Relaxed structures from a DFT study of AlHMe2 adsorbed on Ir(111), with a quarter layer of O in fcc hollows (2×2)

They can include metastable forms and reference structures, such as a clean host or a free molecule. Learned potentials proposed many of the starting structures, and made any amorphous part.

A slab (AlC2H7Ir64O4), relaxed in r2SCAN+rVV10 with the first 32 atoms held:
78
Lattice="10.8437 0 0 -5.4218 9.3909 0 0 0 29" pbc="T T F"
Ir 0 1.565 5
Ir 2.711 1.565 5
Ir 5.422 1.565 5
Ir 8.133 1.565 5
Ir -1.355 3.913 5
Ir 1.355 3.913 5
Ir 4.066 3.913 5
Ir 6.777 3.913 5
Ir -2.711 6.261 5
Ir 0 6.261 5
Ir 2.711 6.261 5
Ir 5.422 6.261 5
Ir -4.066 8.608 5
Ir -1.355 8.608 5
Ir 1.355 8.608 5
Ir 4.066 8.608 5
Ir 1.355 0.783 7.213
Ir 4.066 0.783 7.213
Ir 6.777 0.783 7.213
Ir 9.488 0.783 7.213
Ir 0 3.13 7.213
Ir 2.711 3.13 7.213
Ir 5.422 3.13 7.213
Ir 8.133 3.13 7.213
Ir -1.355 5.478 7.213
Ir 1.355 5.478 7.213
Ir 4.066 5.478 7.213
Ir 6.777 5.478 7.213
Ir -2.711 7.826 7.213
Ir 0 7.826 7.213
Ir 2.711 7.826 7.213
Ir 5.422 7.826 7.213
Ir -1.353 2.344 9.385
Ir 4.075 2.345 9.388
Ir 6.783 2.339 9.403
Ir 1.36 2.356 9.43
Ir -2.707 4.69 9.38
Ir -0.002 4.691 9.378
Ir 2.719 4.693 9.375
Ir 5.424 4.69 9.386
Ir -4.063 7.043 9.383
Ir -1.34 7.037 9.417
Ir 4.058 7.039 9.419
Ir 1.359 7.057 9.393
Ir -5.418 9.385 9.377
Ir -2.706 9.385 9.384
Ir 0.011 9.386 9.397
Ir 2.704 9.384 9.402
Ir 0.043 1.578 11.639
Ir 2.664 1.584 11.645
Ir 5.472 1.6 11.633
Ir 8.083 1.599 11.628
Ir -1.344 3.913 11.562
Ir 1.353 3.859 11.588
Ir 4.056 3.915 11.557
Ir 6.779 3.854 11.635
Ir -2.669 6.284 11.63
Ir -0.048 6.275 11.568
Ir 2.765 6.277 11.578
Ir 5.38 6.288 11.641
Ir -4.067 8.606 11.561
Ir -1.373 8.555 11.624
Ir 4.084 8.565 11.624
Ir 1.358 8.588 11.673
O 4.071 0.779 12.86
O 9.481 0.784 12.868
O 6.78 5.476 12.856
O 1.359 5.525 13.011
C 1.351 8.525 13.775
H 2.221 7.951 14.135
H 0.384 8.148 14.14
H 6.888 0.127 14.216
Al 1.166 6.069 14.692
H -1.372 6.443 14.688
H -0.955 4.907 15.428
C -0.651 5.957 15.352
H 2.513 5.991 15.507
H -0.756 6.396 16.347

A slab (AlC2H7Ir64O4), relaxed in r2SCAN+rVV10 with the first 32 atoms held:
78
Lattice="10.8437 0 0 -5.4218 9.3909 0 0 0 29" pbc="T T F"
Ir 0 1.565 5
Ir 2.711 1.565 5
Ir 5.422 1.565 5
Ir 8.133 1.565 5
Ir -1.355 3.913 5
Ir 1.355 3.913 5
Ir 4.066 3.913 5
Ir 6.777 3.913 5
Ir -2.711 6.261 5
Ir 0 6.261 5
Ir 2.711 6.261 5
Ir 5.422 6.261 5
Ir -4.066 8.608 5
Ir -1.355 8.608 5
Ir 1.355 8.608 5
Ir 4.066 8.608 5
Ir 1.355 0.783 7.213
Ir 4.066 0.783 7.213
Ir 6.777 0.783 7.213
Ir 9.488 0.783 7.213
Ir 0 3.13 7.213
Ir 2.711 3.13 7.213
Ir 5.422 3.13 7.213
Ir 8.133 3.13 7.213
Ir -1.355 5.478 7.213
Ir 1.355 5.478 7.213
Ir 4.066 5.478 7.213
Ir 6.777 5.478 7.213
Ir -2.711 7.826 7.213
Ir 0 7.826 7.213
Ir 2.711 7.826 7.213
Ir 5.422 7.826 7.213
Ir -1.353 2.345 9.385
Ir 4.075 2.344 9.388
Ir 6.783 2.339 9.403
Ir 1.36 2.356 9.43
Ir -2.706 4.69 9.38
Ir -0.002 4.691 9.378
Ir 2.719 4.693 9.375
Ir 5.424 4.69 9.386
Ir -4.063 7.043 9.383
Ir -1.339 7.037 9.417
Ir 4.058 7.039 9.419
Ir 1.358 7.057 9.393
Ir -5.418 9.385 9.377
Ir -2.706 9.385 9.384
Ir 0.012 9.386 9.397
Ir 2.705 9.384 9.402
Ir 0.043 1.578 11.639
Ir 2.664 1.584 11.645
Ir 5.472 1.6 11.633
Ir 8.084 1.6 11.628
Ir -1.343 3.914 11.562
Ir 1.354 3.859 11.588
Ir 4.056 3.915 11.557
Ir 6.779 3.854 11.635
Ir -2.669 6.285 11.631
Ir -0.048 6.275 11.569
Ir 2.765 6.276 11.578
Ir 5.38 6.287 11.641
Ir -4.066 8.606 11.561
Ir -1.372 8.555 11.624
Ir 4.085 8.565 11.624
Ir 1.359 8.588 11.673
O 4.072 0.779 12.86
O 9.481 0.783 12.868
O 6.78 5.476 12.856
O 1.359 5.525 13.011
C 1.352 8.528 13.774
H 2.225 7.957 14.136
H 0.387 8.147 14.14
H 6.886 0.13 14.215
Al 1.204 6.071 14.695
H -1.341 6.376 14.716
C -0.595 5.964 15.401
H 2.571 5.993 15.476
H -0.869 4.917 15.572
H -0.692 6.483 16.359

A slab (AlC2H7Ir64O4), relaxed in r2SCAN+rVV10 with the first 32 atoms held:
78
Lattice="10.8437 0 0 -5.4218 9.3909 0 0 0 29" pbc="T T F"
Ir 0 1.565 5
Ir 2.711 1.565 5
Ir 5.422 1.565 5
Ir 8.133 1.565 5
Ir -1.355 3.913 5
Ir 1.355 3.913 5
Ir 4.066 3.913 5
Ir 6.777 3.913 5
Ir -2.711 6.261 5
Ir 0 6.261 5
Ir 2.711 6.261 5
Ir 5.422 6.261 5
Ir -4.066 8.608 5
Ir -1.355 8.608 5
Ir 1.355 8.608 5
Ir 4.066 8.608 5
Ir 1.355 0.783 7.213
Ir 4.066 0.783 7.213
Ir 6.777 0.783 7.213
Ir 9.488 0.783 7.213
Ir 0 3.13 7.213
Ir 2.711 3.13 7.213
Ir 5.422 3.13 7.213
Ir 8.133 3.13 7.213
Ir -1.355 5.478 7.213
Ir 1.355 5.478 7.213
Ir 4.066 5.478 7.213
Ir 6.777 5.478 7.213
Ir -2.711 7.826 7.213
Ir 0 7.826 7.213
Ir 2.711 7.826 7.213
Ir 5.422 7.826 7.213
Ir 0.007 0 9.377
Ir 8.137 0 9.385
Ir 4.072 2.348 9.386
Ir 6.787 2.347 9.403
Ir -1.353 2.357 9.402
Ir 1.355 2.358 9.419
Ir -2.701 4.688 9.396
Ir -0.01 4.686 9.393
Ir 2.717 4.69 9.375
Ir 5.429 4.69 9.388
Ir -4.059 7.042 9.384
Ir -1.342 7.032 9.417
Ir 1.358 7.047 9.378
Ir 4.061 7.035 9.43
Ir -2.709 9.388 9.383
Ir 0.007 9.39 9.38
Ir 0.047 1.571 11.624
Ir 2.667 1.588 11.641
Ir 5.474 1.593 11.635
Ir 8.079 1.591 11.628
Ir 1.369 3.858 11.578
Ir 4.059 3.921 11.557
Ir 6.772 3.852 11.632
Ir -2.674 6.302 11.624
Ir -0.037 6.295 11.569
Ir 2.757 6.29 11.588
Ir 5.382 6.292 11.645
Ir -4.065 8.61 11.561
Ir -1.355 8.56 11.631
Ir 1.361 8.598 11.562
Ir 4.077 8.565 11.638
Ir -1.336 3.921 11.673
O 4.07 0.782 12.856
O 9.484 0.788 12.868
O 6.783 5.475 12.86
O 1.317 5.451 13.012
C -1.285 3.957 13.774
H -0.357 3.483 14.134
H -1.433 4.984 14.14
H 8.752 3.368 14.216
Al 0.761 5.327 14.695
H -0.793 7.368 14.708
C -0.043 6.947 15.384
H 1.506 4.188 15.49
H 0.725 7.717 15.518
H -0.515 6.79 16.358

A slab (AlC2H7Ir64O4), relaxed in r2SCAN+rVV10 with the first 32 atoms held:
78
Lattice="10.8437 0 0 -5.4218 9.3909 0 0 0 29" pbc="T T F"
Ir 0 1.565 5
Ir 2.711 1.565 5
Ir 5.422 1.565 5
Ir 8.133 1.565 5
Ir -1.355 3.913 5
Ir 1.355 3.913 5
Ir 4.066 3.913 5
Ir 6.777 3.913 5
Ir -2.711 6.261 5
Ir 0 6.261 5
Ir 2.711 6.261 5
Ir 5.422 6.261 5
Ir -4.066 8.608 5
Ir -1.355 8.608 5
Ir 1.355 8.608 5
Ir 4.066 8.608 5
Ir 1.355 0.783 7.213
Ir 4.066 0.783 7.213
Ir 6.777 0.783 7.213
Ir 9.488 0.783 7.213
Ir 0 3.13 7.213
Ir 2.711 3.13 7.213
Ir 5.422 3.13 7.213
Ir 8.133 3.13 7.213
Ir -1.355 5.478 7.213
Ir 1.355 5.478 7.213
Ir 4.066 5.478 7.213
Ir 6.777 5.478 7.213
Ir -2.711 7.826 7.213
Ir 0 7.826 7.213
Ir 2.711 7.826 7.213
Ir 5.422 7.826 7.213
Ir -1.346 2.349 9.388
Ir 1.358 2.342 9.404
Ir 4.065 2.346 9.38
Ir 6.78 2.337 9.402
Ir -2.71 4.695 9.37
Ir 0.001 4.692 9.382
Ir 2.717 4.694 9.379
Ir 5.422 4.71 9.409
Ir -4.056 7.05 9.423
Ir 1.358 7.043 9.381
Ir 4.078 7.045 9.432
Ir -1.34 7.057 9.394
Ir -5.412 9.38 9.388
Ir -2.713 9.383 9.397
Ir 0.001 9.385 9.381
Ir 2.718 9.385 9.381
Ir 6.783 3.887 11.548
Ir 0.037 1.615 11.627
Ir 2.663 1.613 11.631
Ir 5.466 1.58 11.629
Ir 8.081 1.592 11.636
Ir -1.396 3.939 11.558
Ir 1.355 3.871 11.627
Ir 4.09 3.919 11.554
Ir -2.672 6.235 11.584
Ir 5.391 6.241 11.615
Ir -0.036 6.282 11.633
Ir 2.726 6.285 11.617
Ir -1.331 8.573 11.63
Ir 1.351 8.607 11.561
Ir 4.03 8.586 11.614
Ir -4.075 8.625 11.678
O 4.058 0.807 12.872
O 9.484 0.807 12.87
O 1.355 5.466 12.882
H -4.199 8.947 13.26
Al -3.664 7.118 13.698
O 5.54 6.382 13.754
H 5.413 4.399 14.379
H 3.909 5.354 14.477
C 4.993 5.384 14.61
H -1.918 7.991 15.308
C -2.79 7.342 15.416
H 5.228 5.651 15.644
H -2.445 6.385 15.814
H -3.46 7.793 16.153

A slab (AlC2H7Ir64O4), relaxed in r2SCAN+rVV10 with the first 32 atoms held:
78
Lattice="10.8437 0 0 -5.4218 9.3909 0 0 0 29" pbc="T T F"
Ir 0 1.565 5
Ir 2.711 1.565 5
Ir 5.422 1.565 5
Ir 8.133 1.565 5
Ir -1.355 3.913 5
Ir 1.355 3.913 5
Ir 4.066 3.913 5
Ir 6.777 3.913 5
Ir -2.711 6.261 5
Ir 0 6.261 5
Ir 2.711 6.261 5
Ir 5.422 6.261 5
Ir -4.066 8.608 5
Ir -1.355 8.608 5
Ir 1.355 8.608 5
Ir 4.066 8.608 5
Ir 1.355 0.783 7.213
Ir 4.066 0.783 7.213
Ir 6.777 0.783 7.213
Ir 9.488 0.783 7.213
Ir 0 3.13 7.213
Ir 2.711 3.13 7.213
Ir 5.422 3.13 7.213
Ir 8.133 3.13 7.213
Ir -1.355 5.478 7.213
Ir 1.355 5.478 7.213
Ir 4.066 5.478 7.213
Ir 6.777 5.478 7.213
Ir -2.711 7.826 7.213
Ir 0 7.826 7.213
Ir 2.711 7.826 7.213
Ir 5.422 7.826 7.213
Ir 5.425 0.002 9.382
Ir -1.354 2.347 9.384
Ir 6.776 2.348 9.404
Ir 1.363 2.356 9.417
Ir 4.071 2.357 9.404
Ir 0 4.689 9.38
Ir 2.725 4.688 9.389
Ir 5.416 4.687 9.404
Ir 8.133 4.692 9.381
Ir -4.064 7.043 9.383
Ir -1.341 7.035 9.429
Ir 1.362 7.046 9.38
Ir 4.063 7.032 9.418
Ir -5.415 9.386 9.378
Ir -2.709 9.389 9.382
Ir 2.712 9.39 9.385
Ir 0.042 1.583 11.631
Ir 2.661 1.575 11.624
Ir 5.472 1.588 11.631
Ir 8.079 1.597 11.639
Ir -1.347 3.918 11.559
Ir 1.34 3.855 11.573
Ir 6.784 3.858 11.63
Ir -2.671 6.288 11.639
Ir -0.043 6.285 11.586
Ir 2.754 6.305 11.579
Ir 5.388 6.298 11.626
Ir -4.066 8.608 11.564
Ir -1.36 8.56 11.639
Ir 1.354 8.6 11.559
Ir 4.072 8.563 11.634
Ir 4.051 3.922 11.67
O 4.066 0.786 12.864
O 9.487 0.784 12.858
O 6.774 5.477 12.864
O 1.398 5.457 13.007
C 3.982 3.962 13.772
H 3.154 3.333 14.134
H 3.942 5.005 14.127
H 4.886 3.544 14.22
H 0.757 2.706 14.717
Al 1.784 5.055 14.695
C 0.776 3.561 15.399
H 2.401 6.278 15.476
H -0.266 3.857 15.561
H 1.166 3.216 16.361

A slab (AlC2H7Ir64O4), relaxed in r2SCAN+rVV10 with the first 32 atoms held:
78
Lattice="10.8437 0 0 -5.4218 9.3909 0 0 0 29" pbc="T T F"
Ir 0 1.565 5
Ir 2.711 1.565 5
Ir 5.422 1.565 5
Ir 8.133 1.565 5
Ir -1.355 3.913 5
Ir 1.355 3.913 5
Ir 4.066 3.913 5
Ir 6.777 3.913 5
Ir -2.711 6.261 5
Ir 0 6.261 5
Ir 2.711 6.261 5
Ir 5.422 6.261 5
Ir -4.066 8.608 5
Ir -1.355 8.608 5
Ir 1.355 8.608 5
Ir 4.066 8.608 5
Ir 1.355 0.783 7.213
Ir 4.066 0.783 7.213
Ir 6.777 0.783 7.213
Ir 9.488 0.783 7.213
Ir 0 3.13 7.213
Ir 2.711 3.13 7.213
Ir 5.422 3.13 7.213
Ir 8.133 3.13 7.213
Ir -1.355 5.478 7.213
Ir 1.355 5.478 7.213
Ir 4.066 5.478 7.213
Ir 6.777 5.478 7.213
Ir -2.711 7.826 7.213
Ir 0 7.826 7.213
Ir 2.711 7.826 7.213
Ir 5.422 7.826 7.213
Ir 2.709 0 9.38
Ir 5.431 0.001 9.376
Ir 1.368 2.346 9.409
Ir 6.772 2.347 9.409
Ir -1.352 2.35 9.382
Ir 4.069 2.359 9.39
Ir -2.707 4.691 9.379
Ir 0.005 4.691 9.386
Ir 2.722 4.69 9.392
Ir 5.416 4.688 9.399
Ir -4.066 7.041 9.386
Ir 1.366 7.041 9.389
Ir 4.072 7.035 9.402
Ir -1.351 7.056 9.424
Ir -5.417 9.386 9.38
Ir 2.714 9.387 9.383
Ir 0.043 1.592 11.629
Ir 2.657 1.582 11.577
Ir 5.48 1.582 11.58
Ir 8.091 1.595 11.635
Ir -1.355 3.913 11.56
Ir 1.337 3.861 11.627
Ir 6.797 3.871 11.625
Ir -2.66 6.284 11.639
Ir -0.053 6.29 11.645
Ir 2.763 6.301 11.636
Ir 5.372 6.298 11.634
Ir -4.057 8.612 11.56
Ir -1.356 8.557 11.599
Ir 1.349 8.614 11.556
Ir 4.068 8.552 11.633
Ir 4.069 3.898 11.697
O 1.351 5.483 12.848
O 9.491 0.784 12.851
O 6.782 5.488 12.857
O 4.068 0.838 12.987
H 4.052 4.184 13.274
Al 4.075 2.332 14.102
H 1.602 1.794 14.641
H 6.532 1.755 14.661
H 1.936 3.497 14.933
H 6.241 3.474 14.894
C 2.354 2.49 15.024
C 5.797 2.482 15.019
H 2.487 2.283 16.091
H 5.661 2.316 16.093

A slab (AlC2H7Ir64O4), relaxed in r2SCAN+rVV10 with the first 32 atoms held:
78
Lattice="10.8437 0 0 -5.4218 9.3909 0 0 0 29" pbc="T T F"
Ir 0 1.565 5
Ir 2.711 1.565 5
Ir 5.422 1.565 5
Ir 8.133 1.565 5
Ir -1.355 3.913 5
Ir 1.355 3.913 5
Ir 4.066 3.913 5
Ir 6.777 3.913 5
Ir -2.711 6.261 5
Ir 0 6.261 5
Ir 2.711 6.261 5
Ir 5.422 6.261 5
Ir -4.066 8.608 5
Ir -1.355 8.608 5
Ir 1.355 8.608 5
Ir 4.066 8.608 5
Ir 1.355 0.783 7.213
Ir 4.066 0.783 7.213
Ir 6.777 0.783 7.213
Ir 9.488 0.783 7.213
Ir 0 3.13 7.213
Ir 2.711 3.13 7.213
Ir 5.422 3.13 7.213
Ir 8.133 3.13 7.213
Ir -1.355 5.478 7.213
Ir 1.355 5.478 7.213
Ir 4.066 5.478 7.213
Ir 6.777 5.478 7.213
Ir -2.711 7.826 7.213
Ir 0 7.826 7.213
Ir 2.711 7.826 7.213
Ir 5.422 7.826 7.213
Ir 1.371 2.332 9.432
Ir 4.058 2.349 9.386
Ir 6.779 2.348 9.424
Ir -1.341 2.353 9.376
Ir -2.699 4.701 9.381
Ir 0.004 4.691 9.387
Ir 2.717 4.69 9.379
Ir 5.426 4.695 9.381
Ir -4.059 7.049 9.417
Ir -1.357 7.042 9.444
Ir 1.357 7.038 9.384
Ir 4.08 7.04 9.403
Ir -5.41 9.386 9.395
Ir -2.726 9.378 9.395
Ir 0.013 9.387 9.35
Ir 2.721 9.388 9.38
Ir 5.472 1.593 11.542
Ir -1.313 8.617 11.544
Ir 1.343 8.637 11.546
Ir 0.023 1.614 11.617
Ir 2.698 1.562 11.615
Ir 8.099 1.611 11.621
Ir -1.351 3.901 11.588
Ir 1.38 3.856 11.636
Ir 4.074 3.888 11.559
Ir 6.779 3.884 11.628
Ir 2.759 6.28 11.629
Ir 5.36 6.269 11.626
Ir 4.034 8.553 11.605
Ir -2.699 6.29 11.69
Ir 0.028 6.297 11.652
Ir -4.099 8.613 11.74
H -1.374 5.405 12.646
O 9.459 0.787 12.861
O 1.419 5.457 12.892
O 6.701 5.46 12.914
O 3.779 0.617 13.18
Al -2.406 8.451 13.746
C -4.482 8.685 13.905
H 5.336 9.036 13.953
H 6.376 7.717 14.424
H 1.439 0.063 14.538
H -0.652 7.449 15.26
C -1.734 7.578 15.334
H -2.178 6.586 15.449
H -1.945 8.148 16.243

A slab (AlC2H7Ir64O4), relaxed in rev-vdW-DF2 with the first 32 atoms held:
78
Lattice="10.9141 0 0 -5.4571 9.4519 0 0 0 29.1885" pbc="T T F"
Ir 0 1.575 5.033
Ir 2.729 1.575 5.033
Ir 5.457 1.575 5.033
Ir 8.186 1.575 5.033
Ir -1.364 3.938 5.033
Ir 1.364 3.938 5.033
Ir 4.092 3.938 5.033
Ir 6.821 3.938 5.033
Ir -2.729 6.302 5.033
Ir 0 6.302 5.033
Ir 2.729 6.302 5.033
Ir 5.457 6.302 5.033
Ir -4.092 8.664 5.033
Ir -1.364 8.664 5.033
Ir 1.364 8.664 5.033
Ir 4.092 8.664 5.033
Ir 1.364 0.788 7.26
Ir 4.092 0.788 7.26
Ir 6.821 0.788 7.26
Ir 9.55 0.788 7.26
Ir 0 3.15 7.26
Ir 2.729 3.15 7.26
Ir 5.457 3.15 7.26
Ir 8.186 3.15 7.26
Ir -1.364 5.514 7.26
Ir 1.364 5.514 7.26
Ir 4.092 5.514 7.26
Ir 6.821 5.514 7.26
Ir -2.729 7.877 7.26
Ir 0 7.877 7.26
Ir 2.729 7.877 7.26
Ir 5.457 7.877 7.26
Ir -1.356 2.364 9.449
Ir 4.091 2.362 9.442
Ir -2.728 4.726 9.431
Ir 0 4.724 9.444
Ir 2.733 4.725 9.441
Ir 1.366 7.089 9.443
Ir -5.448 9.442 9.45
Ir 0 9.447 9.442
Ir 2.735 9.447 9.443
Ir 1.367 2.358 9.471
Ir 6.823 2.351 9.466
Ir 5.457 4.742 9.469
Ir -4.084 7.096 9.483
Ir -1.348 7.103 9.46
Ir 4.103 7.091 9.497
Ir -2.732 9.444 9.459
Ir 4.117 3.944 11.627
Ir 6.827 3.915 11.624
Ir -1.405 3.964 11.633
Ir 1.359 8.664 11.636
Ir 0.032 1.624 11.7
Ir 2.686 1.622 11.704
Ir 5.498 1.589 11.701
Ir 8.139 1.601 11.708
Ir 1.363 3.899 11.7
Ir -2.691 6.276 11.659
Ir -0.033 6.321 11.706
Ir 2.74 6.324 11.689
Ir 5.425 6.281 11.691
Ir -1.34 8.632 11.701
Ir 4.057 8.646 11.687
Ir -4.101 8.68 11.744
O 4.086 0.812 12.964
O 9.546 0.811 12.962
O 1.364 5.5 12.972
H -4.227 9.011 13.339
O 5.596 6.432 13.846
Al -3.669 7.173 13.791
H 5.309 4.465 14.501
H 3.89 5.56 14.631
C 4.983 5.493 14.733
H -1.926 8.096 15.395
C -2.787 7.421 15.513
H 5.274 5.749 15.764
H -2.413 6.463 15.907
H -3.471 7.858 16.258

A slab (AlC2H7Ir64O4), relaxed in vdW-DF2 with the first 32 atoms held:
78
Lattice="11.2731 0 0 -5.6365 9.7628 0 0 0 30.1484" pbc="T T F"
Ir 0 1.627 5.198
Ir 2.818 1.627 5.198
Ir 5.637 1.627 5.198
Ir 8.455 1.627 5.198
Ir -1.409 4.068 5.198
Ir 1.409 4.068 5.198
Ir 4.227 4.068 5.198
Ir 7.045 4.068 5.198
Ir -2.818 6.509 5.198
Ir 0 6.509 5.198
Ir 2.818 6.509 5.198
Ir 5.637 6.509 5.198
Ir -4.227 8.949 5.198
Ir -1.409 8.949 5.198
Ir 1.409 8.949 5.198
Ir 4.227 8.949 5.198
Ir 1.409 0.814 7.499
Ir 4.227 0.814 7.499
Ir 7.045 0.814 7.499
Ir 9.864 0.814 7.499
Ir 0 3.254 7.499
Ir 2.818 3.254 7.499
Ir 5.637 3.254 7.499
Ir 8.455 3.254 7.499
Ir -1.409 5.695 7.499
Ir 1.409 5.695 7.499
Ir 4.227 5.695 7.499
Ir 7.045 5.695 7.499
Ir -2.818 8.136 7.499
Ir 0 8.136 7.499
Ir 2.818 8.136 7.499
Ir 5.637 8.136 7.499
Ir 4.222 2.437 9.743
Ir -2.817 4.884 9.728
Ir 0 4.88 9.745
Ir 2.821 4.88 9.739
Ir 1.411 7.322 9.744
Ir -0.001 9.757 9.746
Ir 2.828 9.756 9.747
Ir -1.401 2.44 9.752
Ir 1.407 2.436 9.774
Ir 7.044 2.425 9.77
Ir 5.634 4.902 9.769
Ir -4.215 7.334 9.788
Ir -1.394 7.34 9.759
Ir 4.237 7.326 9.799
Ir -5.625 9.752 9.756
Ir -2.823 9.756 9.766
Ir 7.05 4.048 11.998
Ir -1.464 4.105 12.004
Ir 4.254 4.073 11.998
Ir 1.401 8.951 12.008
Ir 0.074 1.707 12.109
Ir 2.721 1.708 12.113
Ir 5.722 1.677 12.109
Ir 8.352 1.693 12.119
Ir 1.404 3.995 12.109
Ir -2.786 6.487 12.063
Ir 5.583 6.483 12.068
Ir -0.093 6.555 12.117
Ir 2.866 6.56 12.094
Ir -1.381 8.867 12.098
Ir 4.183 8.871 12.089
Ir -4.234 8.96 12.149
O 4.21 0.846 13.275
O 9.859 0.838 13.266
O 1.402 5.688 13.3
H -4.341 9.213 13.776
Al -3.796 7.396 14.236
O 5.838 6.647 14.317
H 5.452 4.723 15.064
H 4.109 5.892 15.19
C 5.189 5.763 15.27
H -2.004 8.318 15.81
C -2.852 7.641 15.942
H 5.52 6.036 16.275
H -2.468 6.689 16.319
H -3.514 8.066 16.703

A slab (Ir64O4), relaxed in r2SCAN+rVV10 with the first 32 atoms held:
68
Lattice="10.8437 0 0 -5.4218 9.3909 0 0 0 25" pbc="T T F"
Ir 0 1.565 5
Ir 2.711 1.565 5
Ir 5.422 1.565 5
Ir 8.133 1.565 5
Ir -1.355 3.913 5
Ir 1.355 3.913 5
Ir 4.066 3.913 5
Ir 6.777 3.913 5
Ir -2.711 6.261 5
Ir 0 6.261 5
Ir 2.711 6.261 5
Ir 5.422 6.261 5
Ir -4.066 8.608 5
Ir -1.355 8.608 5
Ir 1.355 8.608 5
Ir 4.066 8.608 5
Ir 1.355 0.783 7.213
Ir 4.066 0.783 7.213
Ir 6.777 0.783 7.213
Ir 9.488 0.783 7.213
Ir 0 3.13 7.213
Ir 2.711 3.13 7.213
Ir 5.422 3.13 7.213
Ir 8.133 3.13 7.213
Ir -1.355 5.478 7.213
Ir 1.355 5.478 7.213
Ir 4.066 5.478 7.213
Ir 6.777 5.478 7.213
Ir -2.711 7.826 7.213
Ir 0 7.826 7.213
Ir 2.711 7.826 7.213
Ir 5.422 7.826 7.213
Ir -1.346 2.349 9.382
Ir 1.361 2.344 9.402
Ir 4.073 2.343 9.38
Ir 6.78 2.33 9.4
Ir -2.7 4.691 9.379
Ir 0.002 4.69 9.382
Ir 2.717 4.689 9.38
Ir 5.419 4.708 9.401
Ir -4.06 7.046 9.376
Ir -1.341 7.049 9.405
Ir 1.36 7.041 9.381
Ir 4.058 7.049 9.413
Ir -5.413 9.39 9.374
Ir -2.721 9.381 9.407
Ir 0.007 9.387 9.379
Ir 2.73 9.381 9.41
Ir 0.052 1.63 11.635
Ir 2.652 1.589 11.629
Ir 5.469 1.577 11.628
Ir 8.072 1.605 11.629
Ir -1.396 3.931 11.559
Ir 1.363 3.858 11.634
Ir 4.108 3.934 11.556
Ir 6.769 3.902 11.55
Ir -2.661 6.243 11.552
Ir 2.703 6.245 11.614
Ir 5.441 6.216 11.614
Ir -0.037 6.285 11.637
Ir -4.063 8.574 11.618
Ir -1.352 8.558 11.621
Ir 1.358 8.603 11.565
Ir 4.018 8.543 11.692
O 4.06 0.79 12.857
O 9.497 0.857 12.851
O 1.338 5.448 12.887
O 5.481 7.757 12.927
